Relaxed point defects in AgCuGa2O4 (P-6m2)

Each is one defect in a periodic cell, named by the atoms that it adds and removes. Nearby atoms may have rearranged, and its site needn't be the most stable one. Unless it was free, the lattice is the bulk crystal's, which may come from another functional.

One interstitial H atom (Ag12Cu12Ga24HO48, charge -1), relaxed in r2SCAN:
97
Lattice="8.9266 5.1538 0 0 10.3076 0 0 0 11.9235" pbc="T T T"
Ag 4.442 2.564 0.015
Ag 1.487 2.699 0.016
Ag 5.943 5.146 0.016
Ag 8.829 5.099 0.017
Ag 0 5.167 0.016
Ag 2.975 5.166 0.016
Ag 4.474 7.725 0.017
Ag 7.46 7.719 0.016
Ag 1.487 7.755 0.016
Ag 3.08 10.246 0.014
Ag 5.961 10.302 0.017
H 1.497 11.17 0.027
Ag 7.429 12.882 0.017
O 4.459 2.574 2.12
O 5.94 5.149 2.116
O 2.975 5.159 2.114
O 1.486 7.732 2.121
O 4.467 7.724 2.117
O 7.44 7.726 2.121
O 5.956 10.303 2.116
O 8.923 10.313 2.115
O 7.431 12.876 2.114
O 1.485 2.614 2.19
O 8.891 5.133 2.186
O 3.007 10.285 2.186
Ga 0.004 3.438 3.138
Ga 2.969 3.437 3.137
Ga 1.486 6.022 3.112
Ga 4.461 6.011 3.115
Ga 7.437 6.002 3.136
Ga 2.98 8.591 3.137
Ga 5.961 8.581 3.114
Ga 1.487 11.163 3.102
Ga 4.461 11.157 3.135
Ga 7.437 11.163 3.115
Ga 5.939 13.735 3.113
Ga 8.918 13.744 3.136
O 1.488 4.336 4.141
O 4.458 4.297 4.128
O 2.98 6.872 4.128
O 5.949 6.862 4.129
O 8.92 6.871 4.141
O 1.485 9.439 4.142
O 4.499 9.425 4.141
O 7.443 9.45 4.13
O 2.98 12.025 4.142
O 5.951 12.016 4.128
O 8.919 12.025 4.128
O 7.401 14.578 4.142
Cu 4.467 4.311 5.978
Cu 7.374 4.257 5.977
Cu 1.486 4.369 5.975
Cu 2.984 6.859 5.978
Cu 5.936 6.867 5.978
Cu 8.919 6.867 5.975
Cu 1.483 9.443 5.975
Cu 4.521 9.413 5.976
Cu 7.432 9.461 5.979
Cu 2.978 12.022 5.975
Cu 5.967 12.021 5.978
Cu 8.914 12.013 5.978
O 2.981 1.722 7.809
O 1.487 4.339 7.81
O 4.456 4.299 7.828
O 7.401 4.273 7.812
O 2.98 6.875 7.828
O 5.95 6.866 7.828
O 8.918 6.874 7.81
O 1.485 9.441 7.81
O 4.499 9.427 7.811
O 7.443 9.452 7.828
O 5.951 12.019 7.828
O 8.919 12.03 7.828
Ga 0.006 3.44 8.815
Ga 2.966 3.44 8.814
Ga 5.94 3.432 8.845
Ga 1.486 6.024 8.845
Ga 4.462 6.014 8.842
Ga 7.437 6.005 8.816
Ga 2.981 8.595 8.815
Ga 5.958 8.585 8.845
Ga 4.461 11.158 8.815
Ga 7.438 11.167 8.842
Ga 8.918 13.748 8.816
Ga 1.486 0.86 8.854
O 1.485 2.614 9.768
O 4.457 2.576 9.831
O 8.893 5.137 9.77
O 2.976 5.162 9.841
O 5.94 5.153 9.84
O 1.486 7.735 9.833
O 4.467 7.726 9.841
O 7.44 7.73 9.833
O 3.004 10.29 9.766
O 5.957 10.306 9.841
O 8.922 10.316 9.839
O 7.431 12.88 9.841

One interstitial H atom (Ag23Cu23Ga46HO92, charge +1), relaxed in r2SCAN:
185
Lattice="10.4144 -7.7307 0 0 -5.1538 11.9235 -8.9266 -10.3076 0" pbc="T T T"
Ag -1.488 -12.885 0
Ag 0.002 -10.307 0.001
Ag 5.949 -10.308 0.001
Ag 1.488 -7.729 0.001
Ag 4.462 -7.73 0
Ag -2.976 -5.155 0
Ag 2.975 -5.151 0
Ag 1.487 -2.575 0
O 1.488 -18.037 2.097
O -2.971 -15.463 2.096
O 0.005 -15.464 2.095
O 2.979 -15.464 2.102
O -4.46 -12.883 2.097
O -1.483 -12.888 2.098
O 1.491 -12.888 2.095
O 4.462 -12.888 2.095
O -5.949 -10.308 2.097
O -2.971 -10.311 2.097
O 0.004 -10.311 2.098
O 2.975 -10.307 2.095
O 5.947 -10.31 2.098
O 8.924 -10.307 2.097
O -4.464 -7.734 2.096
O -1.488 -7.734 2.097
O 1.488 -7.731 2.097
O 4.464 -7.732 2.096
O 7.437 -7.734 2.096
O -2.979 -5.157 2.097
O -0.001 -5.154 2.095
O 2.977 -5.153 2.096
O 1.487 -2.575 2.098
Ga -0.007 -17.183 3.093
Ga 2.977 -17.189 3.089
Ga -4.462 -14.602 3.1
Ga -1.486 -14.605 3.1
Ga 1.486 -14.602 3.089
Ga 4.47 -14.601 3.088
Ga -5.95 -12.031 3.101
Ga -2.973 -12.029 3.103
Ga 0 -12.026 3.101
Ga 2.976 -12.02 3.09
Ga 5.952 -12.026 3.101
Ga -4.456 -9.454 3.093
Ga -1.483 -9.451 3.102
Ga 7.437 -9.452 3.102
Ga 1.488 -9.447 3.102
Ga 4.461 -9.447 3.101
Ga -2.971 -6.873 3.101
Ga 0.001 -6.87 3.101
Ga 2.978 -6.871 3.102
Ga 5.95 -6.873 3.101
Ga -1.488 -4.297 3.1
Ga 1.489 -4.297 3.102
Ga -0.002 -1.721 3.103
O -1.481 -16.321 4.115
O 1.486 -16.324 4.114
O 4.469 -16.325 4.114
O -5.95 -13.743 4.112
O -2.972 -13.746 4.113
O 0.006 -13.748 4.115
O 2.976 -13.739 4.113
O 5.947 -13.747 4.114
O -7.438 -11.164 4.115
O -4.464 -11.164 4.115
O -1.486 -11.169 4.113
O 1.492 -11.173 4.114
O 4.459 -11.172 4.113
O 7.437 -11.168 4.113
O -2.979 -8.592 4.115
O 0.001 -8.591 4.113
O 2.976 -8.592 4.113
O 5.952 -8.591 4.113
O 8.928 -8.585 4.115
O -1.489 -6.014 4.112
O 1.489 -6.013 4.112
O 4.467 -6.012 4.113
O -0.002 -3.436 4.112
Cu -0.005 -18.895 5.961
Cu -1.491 -16.319 5.962
Cu 1.514 -16.31 5.961
Cu 4.446 -16.311 5.96
H 2.98 -15.458 5.959
Cu -2.978 -13.75 5.96
Cu 2.969 -13.766 5.96
Cu -5.955 -13.749 5.96
Cu -0.025 -13.733 5.96
Cu 5.984 -13.726 5.96
Cu -7.436 -11.204 5.96
Cu -4.459 -11.169 5.96
Cu -1.49 -11.164 5.96
Cu 1.495 -11.168 5.96
Cu 4.459 -11.164 5.959
Cu 7.439 -11.166 5.96
Cu -2.969 -8.591 5.961
Cu 0.005 -8.586 5.961
Cu 2.974 -8.58 5.961
Cu 5.952 -8.591 5.96
Cu -1.485 -6.006 5.961
Cu 1.493 -6.013 5.961
Cu 4.464 -6.011 5.961
Cu 0 -3.445 5.96
O 0.001 -18.89 7.806
O 2.975 -18.892 7.805
O -4.462 -16.318 7.81
O -1.482 -16.318 7.808
O 1.485 -16.321 7.807
O 4.468 -16.323 7.806
O -5.95 -13.741 7.809
O -2.973 -13.743 7.808
O 0.005 -13.745 7.805
O 2.976 -13.736 7.807
O 5.948 -13.745 7.806
O -4.465 -11.162 7.806
O -1.487 -11.166 7.807
O 1.492 -11.17 7.805
O 4.46 -11.169 7.805
O 7.438 -11.165 7.807
O -2.98 -8.589 7.807
O -0.001 -8.588 7.808
O 2.975 -8.588 7.808
O 5.952 -8.587 7.807
O -1.489 -6.011 7.81
O 1.488 -6.01 7.81
O -0.001 -3.434 7.808
Ga 1.486 -19.758 8.816
Ga -2.978 -17.177 8.821
Ga -0.007 -17.181 8.828
Ga 2.975 -17.185 8.831
Ga -7.439 -14.6 8.821
Ga -4.462 -14.601 8.82
Ga -1.487 -14.6 8.823
Ga 1.485 -14.597 8.833
Ga 4.47 -14.599 8.831
Ga 7.442 -14.6 8.822
Ga -5.952 -12.027 8.818
Ga -2.974 -12.027 8.817
Ga 0 -12.024 8.818
Ga 2.977 -12.014 8.83
Ga 5.952 -12.023 8.819
Ga 8.927 -12.024 8.82
Ga -4.456 -9.453 8.827
Ga -1.485 -9.448 8.819
Ga 1.487 -9.444 8.818
Ga 4.462 -9.444 8.817
Ga 7.435 -9.448 8.819
Ga 0.001 -6.869 8.821
Ga 2.975 -6.869 8.822
O -0.002 -20.611 9.821
O -1.49 -18.038 9.825
O 1.487 -18.035 9.822
O 4.464 -18.036 9.822
O -5.95 -15.457 9.825
O -2.972 -15.459 9.825
O 0.005 -15.461 9.825
O 2.977 -15.461 9.817
O 5.949 -15.463 9.824
O -7.44 -12.878 9.823
O -4.462 -12.88 9.822
O -1.484 -12.884 9.823
O 1.491 -12.884 9.825
O 4.462 -12.885 9.824
O 7.436 -12.884 9.824
O -2.973 -10.309 9.824
O 0.003 -10.309 9.822
O 2.975 -10.303 9.825
O 5.947 -10.307 9.823
O -1.49 -7.732 9.824
O 1.487 -7.729 9.826
O 4.463 -7.729 9.825
O -0.001 -5.15 9.825
Ag -0.001 -20.614 11.919
Ag 2.976 -20.615 11.921
Ag -4.464 -18.037 11.922
Ag 1.488 -18.038 11.92
Ag 4.463 -18.038 11.92
Ag -5.951 -15.46 11.921
Ag -2.974 -15.461 11.922
Ag 2.977 -15.458 11.92
Ag -4.463 -12.885 11.92
Ag -1.487 -12.885 11.922
Ag 7.437 -12.884 11.922
Ag 0 -10.307 11.92
Ag 5.95 -10.308 11.922
Ag -1.489 -7.731 11.922
Ag -0.001 -5.153 11.922

One interstitial Al atom (Ag12AlCu12Ga24O48, charge +3), loosely relaxed in r2SCAN:
97
Lattice="8.9266 5.1538 0 0 10.3076 0 0 0 11.9235" pbc="T T T"
O 0.026 0.025 2.039
O 1.478 2.54 2.039
O 2.932 10.332 2.038
O 4.413 2.559 2.09
O 5.932 5.146 2.059
O 2.955 5.172 2.061
O 4.467 7.737 2.06
O 7.464 7.715 2.087
O 1.477 7.78 2.088
O 5.946 10.3 2.061
O 8.922 10.326 2.059
O 7.412 12.892 2.06
Al 1.481 0.862 2.74
Ga 2.954 3.467 3.034
Ga 4.451 6.018 3.048
Ga 7.41 5.996 3.03
Ga 2.993 8.591 3.03
Ga 8.926 8.621 3.029
Ga 4.47 11.148 3.031
Ga 7.427 11.173 3.048
Ga 8.889 13.745 3.034
Ga 5.927 3.434 3.057
Ga 1.476 6.034 3.058
Ga 5.952 8.587 3.06
O 0.075 1.674 4.076
O 2.875 1.669 4.082
O 1.476 4.28 4.068
O 4.44 4.289 4.082
O 7.445 4.311 4.068
O 2.963 6.893 4.084
O 5.955 6.87 4.08
O 7.441 9.445 4.081
O 4.436 9.463 4.068
O 1.48 9.554 4.081
O 5.925 12.024 4.084
O 8.919 12.046 4.082
Ga 1.439 0.877 5.318
Cu 1.48 4.29 5.918
Cu 4.472 4.307 5.923
Cu 7.439 4.303 5.917
Cu 2.989 6.848 5.925
Cu 5.914 6.88 5.923
Cu 4.465 9.447 5.92
Cu 7.412 9.478 5.924
Cu 5.974 12.025 5.925
Cu 8.922 12.009 5.924
Cu 8.475 7.14 5.961
Cu 1.524 8.991 5.952
Cu 3.379 12.225 5.951
O 1.498 4.288 7.755
O 4.475 4.292 7.758
O 0.01 6.865 7.759
O 2.988 6.863 7.759
O 5.957 6.868 7.759
O 8.907 6.886 7.752
O 1.504 9.406 7.754
O 4.474 9.443 7.758
O 7.446 9.447 7.759
O 3.021 12.035 7.754
O 5.965 12.021 7.759
O 7.45 14.599 7.754
Ga 0.008 3.445 8.799
Ga 2.99 3.445 8.797
Ga 1.497 6.007 8.785
Ga 4.474 6.007 8.795
Ga 7.436 6.003 8.798
Ga 0 8.575 8.797
Ga 2.998 8.575 8.803
Ga 5.96 8.585 8.786
Ga 1.5 11.16 8.764
Ga 4.489 11.155 8.803
Ga 7.45 11.162 8.795
Ga 5.961 13.74 8.785
O 1.499 2.561 9.747
O 0.02 10.308 9.747
O 5.958 5.146 9.781
O 0.011 5.153 9.782
O 2.983 5.152 9.782
O 1.498 7.725 9.784
O 4.478 7.723 9.783
O 7.449 7.726 9.782
O 2.978 10.307 9.753
O 5.965 10.3 9.784
O 4.474 12.88 9.783
O 7.445 12.88 9.781
Ag 1.49 2.589 11.837
Ag 2.988 10.301 11.84
Ag 8.916 15.454 11.837
Ag 4.458 2.573 11.887
Ag 5.942 5.146 11.875
Ag 0.002 5.165 11.875
Ag 2.974 5.165 11.876
Ag 1.488 7.737 11.886
Ag 4.474 7.727 11.877
Ag 7.446 7.727 11.885
Ag 5.961 10.301 11.878
Ag 7.429 12.881 11.876

One interstitial Al atom (Ag12AlCu12Ga24O48, charge +1), relaxed in r2SCAN:
97
Lattice="8.9266 5.1538 0 0 10.3076 0 0 0 11.9235" pbc="T T T"
O 4.449 7.732 2.043
O 5.941 10.318 2.042
O 0.038 0.037 2.067
O 1.474 2.523 2.067
O 4.454 2.588 2.054
O 2.963 5.156 2.056
O 5.949 5.162 2.058
O 1.472 7.731 2.055
O 7.44 7.729 2.059
O 2.907 10.346 2.084
O 8.918 10.304 2.058
O 7.43 12.892 2.057
Al 1.463 0.873 3.02
Ga 2.956 3.441 3.022
Ga 2.961 8.595 3.031
Ga 5.954 8.587 3.018
Ga 4.45 11.175 3.032
Ga 8.912 13.757 3.023
Ga 0.001 3.427 3.059
Ga 5.939 3.443 3.053
Ga 1.475 6.017 3.053
Ga 4.456 6.021 3.053
Ga 7.446 6.015 3.059
Ga 7.426 11.166 3.052
O 2.921 1.716 4.045
O 4.488 9.434 4.043
O 1.463 9.497 4.047
O 0.058 1.684 4.054
O 1.479 4.303 4.07
O 4.451 4.303 4.074
O 7.426 4.296 4.07
O 2.963 6.888 4.067
O 5.955 6.875 4.069
O 7.436 9.442 4.07
O 5.93 12.027 4.068
O 8.911 12.029 4.074
Ga 2.749 10.417 5.791
Cu 0.052 1.687 5.908
Cu 3.024 2.388 5.928
Cu 7.36 4.291 5.918
Cu 1.457 4.359 5.919
Cu 4.5 4.378 5.919
Cu 2.96 6.884 5.915
Cu 5.963 6.876 5.918
Cu 0.906 9.059 5.93
Cu 4.793 9.259 5.916
Cu 7.441 9.437 5.918
Cu 8.868 11.943 5.919
Cu 5.934 12.035 5.915
O 0.008 1.714 7.759
O 2.983 1.774 7.788
O 1.485 4.308 7.765
O 4.466 4.31 7.764
O 7.426 4.293 7.765
O 2.972 6.874 7.761
O 5.957 6.872 7.763
O 1.444 9.416 7.788
O 4.506 9.425 7.78
O 7.442 9.446 7.764
O 5.948 12.028 7.761
O 8.915 12.016 7.764
Ga 1.477 0.866 8.795
Ga -0.001 3.437 8.779
Ga 5.946 3.439 8.786
Ga 2.974 3.452 8.823
Ga 1.484 6.016 8.785
Ga 4.465 6.019 8.782
Ga 7.437 6.014 8.779
Ga 2.973 8.582 8.782
Ga 5.961 8.584 8.811
Ga 4.468 11.174 8.781
Ga 7.435 11.164 8.783
Ga 8.912 13.738 8.824
O 1.476 2.587 9.793
O 4.473 2.586 9.793
O 2.974 5.163 9.786
O 5.949 5.157 9.782
O 8.912 5.16 9.793
O 1.485 7.719 9.792
O 4.459 7.725 9.786
O 7.443 7.729 9.783
O 2.974 10.309 9.759
O 5.955 10.315 9.785
O 8.923 10.308 9.782
O 7.431 12.882 9.786
Ag 1.476 2.576 11.889
Ag 4.466 2.583 11.881
Ag 2.971 5.156 11.881
Ag 5.949 5.159 11.88
Ag 8.921 5.165 11.89
Ag 1.484 7.725 11.881
Ag 4.454 7.728 11.873
Ag 7.438 7.731 11.88
Ag 2.964 10.314 11.882
Ag 5.948 10.317 11.872
Ag 8.921 10.307 11.88
Ag 7.435 12.888 11.881

One interstitial Al atom (Ag12AlCu12Ga24O48, charge +2, atomic moments summing to 0.9 μB), loosely relaxed in r2SCAN:
97
Lattice="8.9266 5.1538 0 0 10.3076 0 0 0 11.9235" pbc="T T T"
O 0.036 0.026 2.032
O 1.482 2.531 2.032
O 2.93 10.333 2.03
O 4.442 2.57 2.072
O -0.001 5.16 2.058
O 2.964 5.158 2.058
O 5.944 5.15 2.058
O 4.463 7.735 2.057
O 7.45 7.723 2.073
O 1.482 7.751 2.072
O 5.945 10.304 2.058
O 7.428 12.891 2.058
Al 1.485 0.86 2.801
Ga 0.003 3.448 3.031
Ga 2.962 3.446 3.032
Ga 4.457 6.015 3.046
Ga 7.429 6.003 3.031
Ga 2.982 8.594 3.03
Ga 4.462 11.158 3.03
Ga 7.433 11.17 3.046
Ga 8.91 13.748 3.032
Ga 5.942 3.435 3.057
Ga 1.482 6.02 3.057
Ga 5.95 8.589 3.057
O 0.065 1.679 4.05
O 2.902 1.679 4.046
O 1.484 9.531 4.046
O 1.483 4.275 4.063
O 4.451 4.29 4.076
O 7.452 4.308 4.063
O 2.97 6.883 4.077
O 5.955 6.87 4.076
O 7.441 9.445 4.076
O 4.44 9.461 4.061
O 5.938 12.024 4.077
O 8.924 12.038 4.076
Ga 1.46 0.872 5.446
Cu 1.486 4.288 5.917
Cu 4.482 4.321 5.92
Cu 7.443 4.3 5.917
Cu 2.989 6.836 5.921
Cu 5.906 6.877 5.921
Cu 8.446 7.152 5.949
Cu 1.501 8.931 5.939
Cu 4.457 9.451 5.916
Cu 7.411 9.485 5.921
Cu 5.988 12.031 5.921
Cu 8.914 11.996 5.92
Cu 3.427 12.273 5.938
O 1.492 4.29 7.761
O 4.473 4.299 7.76
O 0.002 6.862 7.76
O 2.983 6.86 7.761
O 5.946 6.872 7.761
O 8.885 6.896 7.772
O 1.494 9.392 7.769
O 4.465 9.448 7.76
O 7.436 9.454 7.761
O 3.028 12.049 7.77
O 5.965 12.026 7.761
O 7.445 14.602 7.76
Ga 1.494 11.164 8.748
Ga 2.986 3.442 8.797
Ga 1.491 6.006 8.783
Ga 4.467 6.01 8.793
Ga 7.433 6.011 8.799
Ga 0 8.579 8.797
Ga 2.984 8.578 8.799
Ga 5.95 8.591 8.783
Ga 8.926 8.596 8.799
Ga 4.478 11.165 8.799
Ga 7.443 11.165 8.793
Ga 5.959 13.745 8.782
O 1.493 2.565 9.756
O 0.003 5.152 9.783
O 2.98 5.152 9.783
O 5.954 5.153 9.783
O 1.491 7.714 9.79
O 4.467 7.727 9.783
O 7.43 7.736 9.791
O 0.014 10.31 9.756
O 2.971 10.311 9.756
O 5.956 10.307 9.784
O 4.48 12.891 9.79
O 7.443 12.883 9.783
Ag 1.489 2.581 11.843
Ag 2.981 10.305 11.842
Ag 8.924 15.458 11.843
Ag 4.466 2.578 11.885
Ag 0.001 5.157 11.877
Ag 2.975 5.157 11.878
Ag 5.948 5.151 11.877
Ag 1.489 7.728 11.885
Ag 4.467 7.729 11.877
Ag 7.437 7.732 11.885
Ag 5.954 10.305 11.878
Ag 7.436 12.883 11.877

One interstitial C atom (Ag12CCu12Ga24O48, charge +2), loosely relaxed in r2SCAN:
97
Lattice="8.9266 5.1538 0 0 10.3076 0 0 0 11.9235" pbc="T T T"
Ag 5.965 5.161 0.03
Ag 7.452 12.893 0.033
O 1.539 2.623 2.049
O 4.473 2.586 2.049
O 1.604 7.736 2.035
O 7.498 7.837 2.031
O 0.037 0.025 2.095
O 0.067 5.236 2.08
O 3.08 5.181 2.089
O 4.564 7.753 2.081
O 3.036 10.333 2.053
O 6.023 10.392 2.087
O 6.083 5.149 2.172
O 7.496 13.008 2.175
Ga 1.566 0.909 3.046
Ga 5.894 3.407 2.983
Ga 7.521 6.173 2.973
Ga 0.175 8.587 2.978
Ga 0.074 3.519 3.051
Ga 3.009 3.469 3.068
Ga 1.58 6.043 3.079
Ga 4.545 6.053 3.116
Ga 3.08 8.616 3.054
Ga 6.021 8.661 3.076
Ga 4.505 11.183 3.069
Ga 7.512 11.222 3.116
O 0.065 1.804 4.039
O 1.59 9.467 4.044
O 3.033 1.753 4.083
O 1.558 4.338 4.089
O 4.554 4.306 4.108
O 0.083 6.948 4.095
O 3.054 6.909 4.094
O 6.059 6.91 4.092
O 4.534 9.489 4.088
O 7.509 9.503 4.092
O 6.004 12.1 4.108
O 7.839 4.526 4.384
C 8.412 4.874 5.503
Cu 2.989 1.728 5.931
Cu 1.492 4.293 5.934
Cu 8.844 6.791 5.899
Cu 0.023 6.87 5.949
Cu 2.987 6.89 5.941
Cu 5.966 6.894 5.945
Cu 1.371 9.42 5.902
Cu 4.466 9.442 5.934
Cu 7.46 9.458 5.939
Cu 4.44 4.255 5.958
Cu 5.905 12.009 5.956
Cu 6.899 14.243 6.159
O 1.442 4.263 7.77
O 4.427 4.26 7.801
O 2.931 6.842 7.778
O 5.908 6.83 7.786
O 8.864 6.832 7.775
O 1.421 9.411 7.774
O 4.416 9.419 7.77
O 7.392 9.423 7.777
O 2.931 11.996 7.769
O 5.906 12.006 7.799
O 8.871 12.004 7.791
O 7.343 14.541 7.93
Ga 2.919 3.405 8.79
Ga 1.44 5.98 8.792
Ga 4.411 5.988 8.809
Ga 7.382 5.985 8.835
Ga 2.924 8.56 8.785
Ga 5.901 8.561 8.791
Ga 8.877 8.556 8.784
Ga 1.433 11.134 8.785
Ga 4.41 11.128 8.791
Ga 7.393 11.13 8.811
Ga 8.875 13.705 8.842
Ga 5.886 13.703 8.921
O 1.436 2.543 9.781
O 2.923 5.12 9.797
O 8.886 5.129 9.816
O 1.445 7.697 9.791
O 4.411 7.711 9.793
O 7.389 7.708 9.79
O 2.921 10.276 9.78
O 5.897 10.274 9.797
O 8.886 10.269 9.794
O 4.391 12.84 9.809
O 5.876 5.144 9.861
O 7.394 12.819 9.864
Ag 0.013 0.009 11.899
Ag 1.489 2.587 11.871
Ag 4.442 2.564 11.882
Ag 0.016 5.17 11.892
Ag 2.994 5.154 11.897
Ag 1.52 7.719 11.865
Ag 4.486 7.735 11.891
Ag 7.445 7.766 11.862
Ag 2.984 10.304 11.872
Ag 5.959 10.325 11.897

One interstitial C atom (Ag12CCu12Ga24O48), loosely relaxed in r2SCAN:
97
Lattice="8.9266 5.1538 0 0 10.3076 0 0 0 11.9235" pbc="T T T"
Ag 4.49 2.592 0.019
Ag 0.004 5.161 0.023
Ag 2.985 5.185 0.027
Ag 5.977 5.166 0.041
Ag 4.47 7.727 0.024
Ag 7.466 7.694 0.012
Ag 1.47 7.766 0.014
Ag 5.986 10.296 0.026
Ag 7.463 12.903 0.042
C 0.465 10.575 1.549
O 8.324 4.831 1.947
O 4.443 2.578 2.116
O 1.507 2.711 2.098
O 2.934 5.183 2.122
O 1.41 7.74 2.137
O 4.426 7.72 2.12
O 7.395 7.68 2.133
O 3.101 10.274 2.101
O 5.949 10.276 2.12
O 8.889 10.3 2.119
O 5.848 5.162 2.158
O 7.384 12.815 2.162
Ga 1.569 0.916 3.045
Ga 5.899 3.421 3.117
Ga 2.96 3.468 3.124
Ga 1.449 5.998 3.119
Ga 4.391 6.019 3.133
Ga 2.941 8.595 3.107
Ga 5.907 8.582 3.118
Ga 8.902 8.576 3.103
Ga 7.398 11.118 3.132
Ga 4.475 11.154 3.126
Ga 7.289 6.022 3.253
Ga 8.848 13.631 3.256
O 8.897 6.805 4.046
O 2.967 1.723 4.102
O 1.455 4.294 4.143
O 4.418 4.295 4.15
O 2.918 6.885 4.136
O 4.438 9.435 4.146
O 7.414 9.407 4.135
O 1.406 9.472 4.051
O 5.919 12.003 4.148
O 7.368 4.265 4.168
O 5.857 6.891 4.172
O 8.886 11.952 4.172
Cu 0.011 1.737 5.895
Cu 3.006 1.741 5.944
Cu 1.506 9.448 5.897
Cu 7.333 4.233 5.987
Cu 1.488 4.327 5.984
Cu 4.445 4.291 5.999
Cu 2.962 6.867 5.989
Cu 5.871 6.915 6.008
Cu 4.491 9.429 5.985
Cu 7.427 9.439 5.988
Cu 8.919 11.933 6.009
Cu 5.939 12.011 5.998
O 0.015 1.769 7.729
O 1.55 9.42 7.729
O 1.517 4.324 7.828
O 4.484 4.3 7.848
O 0.019 6.851 7.839
O 3.007 6.865 7.839
O 5.952 6.883 7.838
O 4.512 9.443 7.829
O 7.457 9.463 7.838
O 3.03 12.047 7.782
O 5.976 12.022 7.848
O 7.41 14.574 7.798
Ga 7.448 6.025 8.746
Ga 0.025 8.575 8.746
Ga 1.53 11.179 8.682
Ga 0.028 3.444 8.811
Ga 2.998 3.444 8.829
Ga 3.006 8.594 8.813
Ga 4.49 11.166 8.828
Ga 1.518 6.021 8.859
Ga 4.488 6.012 8.864
Ga 5.981 8.595 8.859
Ga 7.461 11.171 8.865
Ga 5.972 13.744 8.864
O 0.028 10.315 9.575
O 1.513 2.565 9.776
O 5.992 5.164 9.849
O 7.48 7.717 9.817
O 1.505 7.757 9.818
O 2.987 10.32 9.777
O 4.48 12.884 9.846
O 7.478 12.899 9.849
O 0.027 5.153 9.854
O 2.999 5.157 9.858
O 4.484 7.737 9.854
O 5.975 10.309 9.859
Ag 0.309 10.468 11.523
Ag 1.546 2.667 11.902
Ag 3.095 10.317 11.905

One interstitial C atom (Ag12CCu12Ga24O48, charge +1, atomic moments summing to 0.6 μB), relaxed in r2SCAN:
97
Lattice="8.9266 5.1538 0 0 10.3076 0 0 0 11.9235" pbc="T T T"
O 0.003 0.004 2.108
O 1.501 2.584 2.081
O 0.009 5.168 2.087
O 2.981 5.159 2.089
O 5.952 5.161 2.08
O 1.493 7.73 2.082
O 4.48 7.729 2.089
O 7.44 7.735 2.082
O 2.986 10.314 2.083
O 5.956 10.31 2.09
O 4.461 12.882 2.084
O 7.444 12.879 2.079
Ga 1.498 0.865 3.085
Ga 2.98 3.442 3.092
Ga 5.938 3.428 3.054
Ga 0.006 3.461 3.056
Ga 1.5 6.02 3.093
Ga 4.47 6.01 3.094
Ga 7.441 6.017 3.089
Ga 0.005 8.587 3.086
Ga 2.999 8.583 3.058
Ga 5.964 8.595 3.093
Ga 4.47 11.165 3.093
Ga 7.441 11.171 3.092
O 0.013 1.786 4.079
O 1.495 4.3 4.107
O 4.466 4.293 4.107
O 0.007 6.878 4.108
O 2.988 6.876 4.108
O 5.964 6.871 4.109
O 1.544 9.423 4.083
O 4.472 9.448 4.107
O 7.449 9.458 4.107
O 2.98 12.026 4.107
O 5.955 12.027 4.107
O 7.39 14.566 4.076
Cu 0.016 1.886 5.949
C 8.898 5.165 5.948
Cu 1.607 9.384 5.949
Cu 7.295 14.503 5.947
Cu 3.001 1.735 5.951
Cu 1.473 4.282 5.951
Cu 4.475 4.269 5.952
Cu 2.983 6.898 5.952
Cu 5.931 6.885 5.951
Cu 4.444 9.432 5.951
Cu 7.467 9.452 5.953
Cu 5.952 12.046 5.951
Cu 8.925 11.997 5.951
O 2.966 1.712 7.793
O 1.48 4.294 7.794
O 4.453 4.285 7.797
O 2.974 6.869 7.796
O 5.949 6.865 7.792
O 8.924 6.933 7.82
O 1.532 9.418 7.814
O 4.458 9.44 7.795
O 7.435 9.45 7.798
O 5.94 12.022 7.795
O 8.92 12.025 7.793
O 7.376 14.561 7.819
Ga 1.486 0.859 8.814
Ga 2.963 3.432 8.809
Ga 5.927 3.421 8.849
Ga 1.485 6.012 8.807
Ga 4.457 6.003 8.808
Ga 7.427 6.01 8.807
Ga 2.983 8.578 8.844
Ga 5.948 8.587 8.808
Ga 8.921 8.605 8.848
Ga 4.454 11.156 8.807
Ga 7.428 11.166 8.809
Ga 8.918 13.734 8.811
O 1.488 2.574 9.823
O 2.967 5.15 9.809
O 5.939 5.155 9.819
O 8.918 5.15 9.787
O 1.479 7.723 9.818
O 4.463 7.722 9.813
O 7.426 7.728 9.818
O 2.971 10.308 9.819
O 5.943 10.303 9.809
O 8.92 10.314 9.814
O 4.447 12.874 9.814
O 7.435 12.873 9.821
Ag -0.001 0.001 11.908
Ag 1.496 2.577 11.913
Ag 0.003 5.158 11.912
Ag 2.977 5.155 11.911
Ag 5.949 5.16 11.911
Ag 1.487 7.727 11.912
Ag 4.469 7.728 11.912
Ag 7.435 7.731 11.911
Ag 2.979 10.311 11.913
Ag 5.952 10.307 11.911
Ag 4.462 12.883 11.911
Ag 7.444 12.878 11.912
